Relaxed structures from a DFT study of GaMe3 adsorbed on hydroxylated hexagonal La2O3(0001), with 10.0 OH per nm²

They can include metastable forms and reference structures, such as a clean host or a free molecule. Learned potentials proposed many of the starting structures, and made any amorphous part.

A slab (C3GaH21La36O60), relaxed in r2SCAN+rVV10 with the first 45 atoms held:
121
Lattice="11.7859 0 0 -5.893 10.2069 0 0 0 33" pbc="T T F"
O 1.963 1.134 5
O 5.891 1.134 5
O 9.82 1.134 5
O -0.001 4.536 5
O 3.927 4.536 5
O 7.856 4.536 5
O -1.966 7.938 5
O 1.963 7.938 5
O 5.891 7.938 5
La -0.001 2.267 5.603
La 3.928 2.267 5.603
La 7.856 2.267 5.603
La -1.965 5.67 5.603
La 1.963 5.67 5.603
La 5.892 5.67 5.603
La -3.93 9.072 5.603
La -0.001 9.072 5.603
La 3.928 9.072 5.603
O 3.926 0 7.106
O 7.855 0 7.106
O 11.784 0 7.106
O 1.962 3.402 7.106
O 5.891 3.402 7.106
O 9.82 3.402 7.106
O -0.002 6.805 7.106
O 3.926 6.805 7.106
O 7.855 6.805 7.106
La 1.96 1.131 8.585
La 5.888 1.131 8.585
La 9.817 1.131 8.585
La -0.005 4.533 8.585
La 3.924 4.533 8.585
La 7.853 4.533 8.585
La -1.969 7.936 8.585
La 1.96 7.936 8.585
La 5.888 7.936 8.585
O -0.004 2.265 9.241
O 3.924 2.265 9.241
O 7.853 2.265 9.241
O -1.968 5.668 9.241
O 1.96 5.668 9.241
O 5.889 5.668 9.241
O -3.933 9.07 9.241
O -0.004 9.07 9.241
O 3.924 9.07 9.241
O 5.898 1.042 11.017
O 1.893 1.18 11.037
O 9.88 1.171 11.035
O 5.894 7.934 10.959
O 4.001 4.573 11.083
O 7.803 4.57 11.098
O -1.948 7.901 11.138
O 1.9 7.879 11.127
O -0.01 4.56 11.266
La 3.923 2.22 11.684
La 7.869 2.219 11.674
La 2.053 5.628 11.743
La 5.893 5.785 11.73
La -4.003 9.118 11.748
La -0.012 9.067 11.669
La 3.961 9.088 11.733
La 0 2.237 11.81
La -2.054 5.637 11.762
O 5.923 2.771 13.211
O 5.744 9.903 13.196
O 9.28 3.195 13.323
O 2.587 3.253 13.334
O 4.02 7.157 13.29
O -4.042 7.318 13.334
O 8.143 0.112 13.419
O 3.647 0.253 13.408
H 5.91 3.653 13.667
O -0.051 8.663 14.03
O 1.65 5.869 14.116
O 5.95 5.192 14.212
O -1.755 5.808 14.161
O 0.097 2.371 14.348
La 5.879 0.786 14.748
La 9.858 1.306 14.707
La 3.725 4.721 14.798
La 5.865 7.809 14.759
La 2.069 8.017 14.846
La 2.168 1.426 14.887
La 8.095 4.558 14.899
La -2.14 8.002 14.89
La -0.003 4.63 15.158
O 7.631 2.209 15.708
O 4.417 2.541 15.722
O 4.08 9.37 15.822
O -4.445 9.474 15.78
O 3.89 6.617 16.243
O 7.874 6.634 16.233
O -0.075 6.978 16.335
O -1.762 10.002 16.333
O -1.837 3.592 16.382
O 1.917 3.636 16.377
H -3.997 9.364 16.626
O 1.115 9.617 16.631
H 7.742 2.045 16.651
H 4.305 2.354 16.66
H 0.399 8.958 16.712
H 3.982 9.18 16.761
H 7.85 6.68 17.192
H 3.796 6.78 17.186
H -1.447 10.05 17.241
H 9.754 3.306 17.279
H 2.142 3.67 17.31
H -0.08 6.91 17.296
H 9.562 1.228 17.901
H 8.219 2.223 18.529
H 2.193 7.305 18.459
Ga 1.654 9.862 18.53
C 8.736 1.26 18.621
H 3.703 8.214 18.698
C 2.638 8.172 18.959
H 5.25 0.76 19.065
H -0.781 9.203 19.197
C -0.127 10.059 19.398
H 9.197 1.261 19.613
H 2.596 7.977 20.034
H -0.036 10.133 20.485

A slab (C3GaH21La36O60), relaxed in r2SCAN+rVV10 with the first 45 atoms held:
121
Lattice="11.7859 0 0 -5.893 10.2069 0 0 0 33" pbc="T T F"
O 1.963 1.134 5
O 5.891 1.134 5
O 9.82 1.134 5
O -0.001 4.536 5
O 3.927 4.536 5
O 7.856 4.536 5
O -1.966 7.938 5
O 1.963 7.938 5
O 5.891 7.938 5
La -0.001 2.267 5.603
La 3.928 2.267 5.603
La 7.856 2.267 5.603
La -1.965 5.67 5.603
La 1.963 5.67 5.603
La 5.892 5.67 5.603
La -3.93 9.072 5.603
La -0.001 9.072 5.603
La 3.928 9.072 5.603
O 3.926 0 7.106
O 7.855 0 7.106
O 11.784 0 7.106
O 1.962 3.402 7.106
O 5.891 3.402 7.106
O 9.82 3.402 7.106
O -0.002 6.805 7.106
O 3.926 6.805 7.106
O 7.855 6.805 7.106
La 1.96 1.131 8.585
La 5.888 1.131 8.585
La 9.817 1.131 8.585
La -0.005 4.533 8.585
La 3.924 4.533 8.585
La 7.853 4.533 8.585
La -1.969 7.936 8.585
La 1.96 7.936 8.585
La 5.888 7.936 8.585
O -0.004 2.265 9.241
O 3.924 2.265 9.241
O 7.853 2.265 9.241
O -1.968 5.668 9.241
O 1.96 5.668 9.241
O 5.889 5.668 9.241
O -3.933 9.07 9.241
O -0.004 9.07 9.241
O 3.924 9.07 9.241
O 5.897 1.045 11.015
O 1.895 1.181 11.036
O 9.88 1.171 11.035
O 5.893 7.93 10.96
O 4 4.574 11.082
O 7.803 4.572 11.1
O -1.947 7.9 11.136
O 1.902 7.88 11.132
O -0.011 4.557 11.264
La 3.923 2.221 11.685
La 7.869 2.218 11.675
La 2.05 5.625 11.74
La 5.893 5.781 11.73
La -4.003 9.119 11.749
La -0.013 9.07 11.666
La 3.965 9.091 11.732
La 0.002 2.232 11.813
La -2.052 5.638 11.761
O 5.927 2.776 13.208
O 5.759 9.91 13.176
O 9.277 3.199 13.328
O 2.589 3.257 13.338
O 4.018 7.161 13.3
O -4.041 7.31 13.333
O 8.133 0.128 13.416
O 3.65 0.26 13.407
H 5.904 3.65 13.675
O -0.057 8.665 14.024
O 1.645 5.868 14.111
O 5.941 5.198 14.226
O -1.753 5.811 14.163
O 0.092 2.375 14.355
La 5.873 0.785 14.748
La 9.851 1.319 14.716
La 3.715 4.727 14.806
La 5.87 7.806 14.757
La 2.068 8.02 14.83
La 2.169 1.43 14.892
La 8.091 4.569 14.893
La -2.136 8.002 14.893
La -0.002 4.635 15.163
O 7.634 2.213 15.712
O 4.406 2.542 15.711
O 4.082 9.348 15.759
O -4.448 9.475 15.777
O 7.871 6.635 16.237
O 3.845 6.62 16.277
O -0.069 6.982 16.337
O -1.78 9.997 16.33
O -1.85 3.602 16.398
O 1.909 3.638 16.381
H -3.991 9.37 16.618
O 1.107 9.596 16.623
H 7.71 2.123 16.669
H 4.354 2.379 16.66
H 0.442 8.886 16.719
H 3.964 9.273 16.711
H 7.859 6.685 17.197
H 3.796 6.757 17.227
H -1.415 10.098 17.215
H 9.8 3.399 17.327
H 2.16 3.646 17.308
H -0.05 6.921 17.299
H 9.508 1.233 17.752
H 6.077 2.331 18.015
Ga 7.275 0.007 18.491
C 9.18 0.609 18.591
H 4 9.988 18.674
H 4.937 1.204 18.763
C 5.985 1.525 18.751
H 1.531 7.703 19.114
H -0.129 8.277 19.327
H 9.311 1.214 19.494
C 0.924 8.544 19.467
H 6.175 1.975 19.731
H 1.089 8.632 20.543

A slab (C3GaH21La36O60), relaxed in r2SCAN+rVV10 with the first 45 atoms held:
121
Lattice="11.7859 0 0 -5.893 10.2069 0 0 0 33" pbc="T T F"
O 1.963 1.134 5
O 5.891 1.134 5
O 9.82 1.134 5
O -0.001 4.536 5
O 3.927 4.536 5
O 7.856 4.536 5
O -1.966 7.938 5
O 1.963 7.938 5
O 5.891 7.938 5
La -0.001 2.267 5.603
La 3.928 2.267 5.603
La 7.856 2.267 5.603
La -1.965 5.67 5.603
La 1.963 5.67 5.603
La 5.892 5.67 5.603
La -3.93 9.072 5.603
La -0.001 9.072 5.603
La 3.928 9.072 5.603
O 3.926 0 7.106
O 7.855 0 7.106
O 11.784 0 7.106
O 1.962 3.402 7.106
O 5.891 3.402 7.106
O 9.82 3.402 7.106
O -0.002 6.805 7.106
O 3.926 6.805 7.106
O 7.855 6.805 7.106
La 1.96 1.131 8.585
La 5.888 1.131 8.585
La 9.817 1.131 8.585
La -0.005 4.533 8.585
La 3.924 4.533 8.585
La 7.853 4.533 8.585
La -1.969 7.936 8.585
La 1.96 7.936 8.585
La 5.888 7.936 8.585
O -0.004 2.265 9.241
O 3.924 2.265 9.241
O 7.853 2.265 9.241
O -1.968 5.668 9.241
O 1.96 5.668 9.241
O 5.889 5.668 9.241
O -3.933 9.07 9.241
O -0.004 9.07 9.241
O 3.924 9.07 9.241
O 5.886 1.047 11.021
O 1.892 1.167 11.038
O 9.884 1.169 11.044
O 5.888 7.926 10.957
O 3.981 4.572 11.089
O 7.793 4.576 11.086
O -1.925 7.894 11.126
O 1.926 7.903 11.13
O -0.004 4.558 11.261
La 3.907 2.221 11.673
La 7.864 2.226 11.678
La 2.047 5.643 11.746
La 5.886 5.776 11.728
La -3.985 9.092 11.75
La -0.004 9.07 11.663
La -0.003 2.237 11.807
La -2.055 5.639 11.752
La 3.987 9.098 11.751
O 5.874 2.817 13.18
O 5.922 9.861 13.182
O 2.52 3.219 13.329
O 9.242 3.249 13.326
O -4.035 7.202 13.318
O 4.036 7.204 13.297
O 3.649 0.217 13.421
O 8.11 0.253 13.426
H 5.89 3.678 13.672
O 0.002 8.698 14.025
O 1.698 5.839 14.122
O -1.686 5.862 14.132
O 5.888 5.204 14.247
O -0.02 2.347 14.347
La 5.889 0.822 14.699
La 5.888 7.809 14.731
La 2.031 1.373 14.787
La 9.706 1.41 14.819
La 3.696 4.661 14.83
La 8.085 4.69 14.834
La -2.051 8.018 14.928
La 2.063 7.994 14.916
La -0.002 4.633 15.154
O 4.262 2.377 15.706
O 7.5 2.401 15.69
O 4.154 9.358 15.679
O -4.242 9.411 15.829
O 3.866 6.599 16.273
O 7.924 6.654 16.289
O 0.047 6.882 16.283
O -1.893 3.645 16.372
O 1.869 3.569 16.371
O -1.278 9.734 16.5
H 7.481 2.29 16.649
H 4.03 9.318 16.635
O 1.381 9.76 16.604
H 4.221 2.364 16.667
H -4.106 9.09 16.726
H 0.442 9.513 16.791
H 7.941 6.589 17.248
H 3.834 6.705 17.228
H 0.051 7.151 17.207
H 9.68 3.505 17.298
H 2.01 3.559 17.321
H -1.667 10.142 17.276
H 10.119 1.317 17.691
H 5.721 1.689 18.226
Ga 7.815 0.13 18.426
C 9.767 0.601 18.442
H 4.563 9.957 18.429
H 7.121 2.707 18.581
C 6.66 1.735 18.789
H 1.955 7.822 19.041
H 9.926 1.096 19.407
H 0.366 8.511 19.385
C 1.442 8.702 19.446
H 6.394 1.747 19.85
H 1.699 8.77 20.506

A slab (H12La36O60), relaxed in r2SCAN+rVV10 with the first 45 atoms held:
108
Lattice="11.7859 0 0 -5.893 10.2069 0 0 0 29" pbc="T T F"
O 1.963 1.134 5
O 5.891 1.134 5
O 9.82 1.134 5
O -0.001 4.536 5
O 3.927 4.536 5
O 7.856 4.536 5
O -1.966 7.938 5
O 1.963 7.938 5
O 5.891 7.938 5
La -0.001 2.267 5.603
La 3.928 2.267 5.603
La 7.856 2.267 5.603
La -1.965 5.67 5.603
La 1.963 5.67 5.603
La 5.892 5.67 5.603
La -3.93 9.072 5.603
La -0.001 9.072 5.603
La 3.928 9.072 5.603
O 3.926 0 7.106
O 7.855 0 7.106
O 11.784 0 7.106
O 1.962 3.402 7.106
O 5.891 3.402 7.106
O 9.82 3.402 7.106
O -0.002 6.805 7.106
O 3.926 6.805 7.106
O 7.855 6.805 7.106
La 1.96 1.131 8.585
La 5.888 1.131 8.585
La 9.817 1.131 8.585
La -0.005 4.533 8.585
La 3.924 4.533 8.585
La 7.853 4.533 8.585
La -1.969 7.936 8.585
La 1.96 7.936 8.585
La 5.888 7.936 8.585
O -0.004 2.265 9.241
O 3.924 2.265 9.241
O 7.853 2.265 9.241
O -1.968 5.668 9.241
O 1.96 5.668 9.241
O 5.889 5.668 9.241
O -3.933 9.07 9.241
O -0.004 9.07 9.241
O 3.924 9.07 9.241
O 5.897 1.046 11.013
O 1.893 1.178 11.044
O 9.883 1.164 11.042
O 5.896 7.934 10.961
O 4.002 4.572 11.08
O 7.805 4.573 11.099
O -1.953 7.904 11.134
O 1.9 7.879 11.118
O -0.013 4.564 11.271
La 3.928 2.223 11.685
La 7.868 2.218 11.672
La 2.058 5.633 11.745
La 5.891 5.783 11.737
La -0.01 9.069 11.665
La 3.953 9.074 11.736
La -0.001 2.246 11.792
La -2.059 5.643 11.767
La -4 9.113 11.751
O 5.936 2.781 13.209
O 5.713 9.867 13.235
O 9.28 3.195 13.328
O 2.598 3.264 13.338
O 4.028 7.126 13.284
O -4.04 7.325 13.341
O 8.12 0.113 13.395
O 3.649 0.258 13.411
H 5.91 3.657 13.674
O -0.072 8.641 14.009
O 1.641 5.867 14.113
O 5.954 5.193 14.234
O -1.774 5.798 14.173
O 0.107 2.35 14.315
La 5.896 0.774 14.746
La 9.866 1.282 14.673
La 3.719 4.741 14.796
La 5.86 7.818 14.762
La 2.178 1.429 14.874
La 8.091 4.534 14.916
La -2.133 7.989 14.906
La 2.018 8.024 14.886
La -0.006 4.609 15.129
O 7.653 2.216 15.739
O 4.419 2.541 15.706
O -4.379 9.449 15.763
O 4.126 9.376 15.845
O 3.845 6.613 16.287
O 7.879 6.604 16.259
O -0.045 6.92 16.319
O -1.787 3.542 16.394
O 1.911 3.617 16.372
O -1.733 9.988 16.388
O 1.288 9.759 16.53
H 7.68 1.765 16.593
H 4.297 2.36 16.643
H -3.924 9.375 16.609
H 3.72 9.334 16.718
H 0.612 9.225 16.965
H 7.846 6.681 17.216
H 3.86 6.844 17.218
H 9.684 3.297 17.266
H 2.13 3.686 17.304
H -0.059 6.92 17.281
H -1.365 10.052 17.273
